Relaxed point defects in MnSn3O8 (Pmmm)

Each is one defect in a periodic cell, named by the atoms that it adds and removes. Nearby atoms may have rearranged, and its site needn't be the most stable one. Unless it was free, the lattice is the bulk crystal's, which may come from another functional.

One O vacancy (Mn12O95Sn36, net moment 38 μB), relaxed in r2SCAN+rVV10:
143
Lattice="-6.5915 0 6.2552 0 0 -12.5105 0 -19.7258 0" pbc="T T T"
Sn -0.003 -16.453 -10.948
Sn -0.007 -9.863 -10.903
Sn -0.003 -3.273 -10.948
O -0.009 -14.399 -10.842
O -0.005 -11.923 -10.841
O -0.005 -7.803 -10.841
O -0.009 -5.327 -10.842
O -2.013 0 -9.505
O -1.291 -16.58 -9.384
O -1.935 -13.189 -9.382
Mn -0.007 -13.16 -9.383
O -1.381 -9.863 -9.383
Mn -0.007 -6.566 -9.383
O -1.935 -6.537 -9.382
O -1.291 -3.145 -9.384
O -0.009 -14.398 -7.926
Sn -3.302 -13.156 -7.853
O -0.005 -11.923 -7.924
O -3.303 -11.099 -7.921
Sn -0.006 -9.863 -7.863
O -3.303 -8.627 -7.921
O -0.005 -7.802 -7.924
Sn -3.302 -6.57 -7.853
O -0.009 -5.328 -7.926
Mn -3.065 0 -7.937
O -3.3 -17.874 -7.793
Sn -0.004 -16.452 -7.821
O -3.295 -15.215 -7.84
O -3.295 -4.511 -7.84
Sn -0.004 -3.274 -7.821
O -3.3 -1.852 -7.793
O -0.021 -18.506 -7.713
O -0.021 -1.219 -7.713
Sn -3.289 -16.51 -6.255
O -5.297 -16.351 -6.255
O -1.288 -16.364 -6.255
Sn -0.006 -13.16 -6.255
O -4.578 -13.115 -6.255
O -2.025 -13.114 -6.255
O -5.329 -9.863 -6.255
Sn -3.303 -9.863 -6.255
O -1.277 -9.863 -6.255
O -4.578 -6.611 -6.255
O -2.025 -6.611 -6.255
Sn -0.006 -6.566 -6.255
O -5.297 -3.375 -6.255
O -1.288 -3.361 -6.255
Sn -3.289 -3.216 -6.255
O -2.087 0 -6.255
Mn -0.001 0 -6.255
O -6.536 -18.494 -4.819
O -0.021 -18.506 -4.797
O -6.536 -1.232 -4.819
O -0.021 -1.219 -4.797
O -3.3 -17.874 -4.717
Sn -0.004 -16.452 -4.689
O -3.295 -15.215 -4.67
Sn -3.302 -13.156 -4.658
Sn -3.302 -6.57 -4.658
O -3.295 -4.511 -4.67
Sn -0.004 -3.274 -4.689
O -3.3 -1.852 -4.717
O -0.009 -14.398 -4.585
O -0.005 -11.923 -4.586
O -3.303 -11.099 -4.589
Sn -0.006 -9.863 -4.647
O -3.303 -8.627 -4.589
O -0.005 -7.802 -4.586
O -0.009 -5.328 -4.585
Mn -3.065 0 -4.573
Sn -6.503 0 -3.154
O -5.313 -16.57 -3.128
Sn -3.303 -16.558 -3.125
O -1.291 -16.58 -3.127
O -4.669 -13.193 -3.129
O -1.935 -13.189 -3.128
Mn -0.007 -13.16 -3.127
O -5.224 -9.863 -3.128
Mn -3.303 -9.863 -3.129
O -1.381 -9.863 -3.128
Mn -0.007 -6.566 -3.127
O -4.669 -6.532 -3.129
O -1.935 -6.537 -3.128
O -5.313 -3.155 -3.128
Sn -3.303 -3.168 -3.125
O -1.291 -3.145 -3.127
O -4.449 0 -3.109
O -2.013 0 -3.006
O -0.009 -14.399 -1.668
O -0.005 -11.923 -1.669
O -3.303 -11.098 -1.667
O -3.303 -8.628 -1.667
O -0.005 -7.803 -1.669
O -0.009 -5.327 -1.668
Sn -0.003 -16.453 -1.562
O -3.296 -15.205 -1.585
Sn -3.302 -13.153 -1.598
Sn -0.007 -9.863 -1.608
Sn -3.302 -6.573 -1.598
O -3.296 -4.521 -1.585
Sn -0.003 -3.273 -1.562
O -3.33 -17.842 -1.534
O -3.33 -1.884 -1.534
Mn -3.359 0 -1.508
Sn -3.304 -16.503 0
O -1.29 -16.372 0
O -5.315 -16.348 0
Sn -0.006 -13.159 0
O -4.579 -13.11 0
O -2.025 -13.107 0
O -5.328 -9.863 0
Sn -3.303 -9.863 0
O -1.277 -9.863 0
O -4.579 -6.616 0
O -2.025 -6.619 0
Sn -0.006 -6.567 0
O -5.315 -3.377 0
O -1.29 -3.354 0
Sn -3.304 -3.223 0
O -4.62 0 0
O -2.2 0 0
Mn -0.205 0 0
O -3.33 -17.842 1.534
O -3.33 -1.884 1.534
Mn -3.359 0 1.508
O -3.296 -15.205 1.585
Sn -3.302 -13.153 1.598
Sn -3.302 -6.573 1.598
O -3.296 -4.521 1.585
O -3.303 -11.098 1.667
O -3.303 -8.628 1.667
O -5.313 -16.57 3.128
Sn -3.303 -16.558 3.125
O -4.669 -13.193 3.129
O -5.224 -9.863 3.128
Mn -3.303 -9.863 3.129
O -4.669 -6.532 3.129
O -5.313 -3.155 3.128
Sn -3.303 -3.168 3.125
O -4.449 0 3.109
Sn -6.503 0 3.154
O -6.536 -18.494 4.819
O -6.536 -1.232 4.819
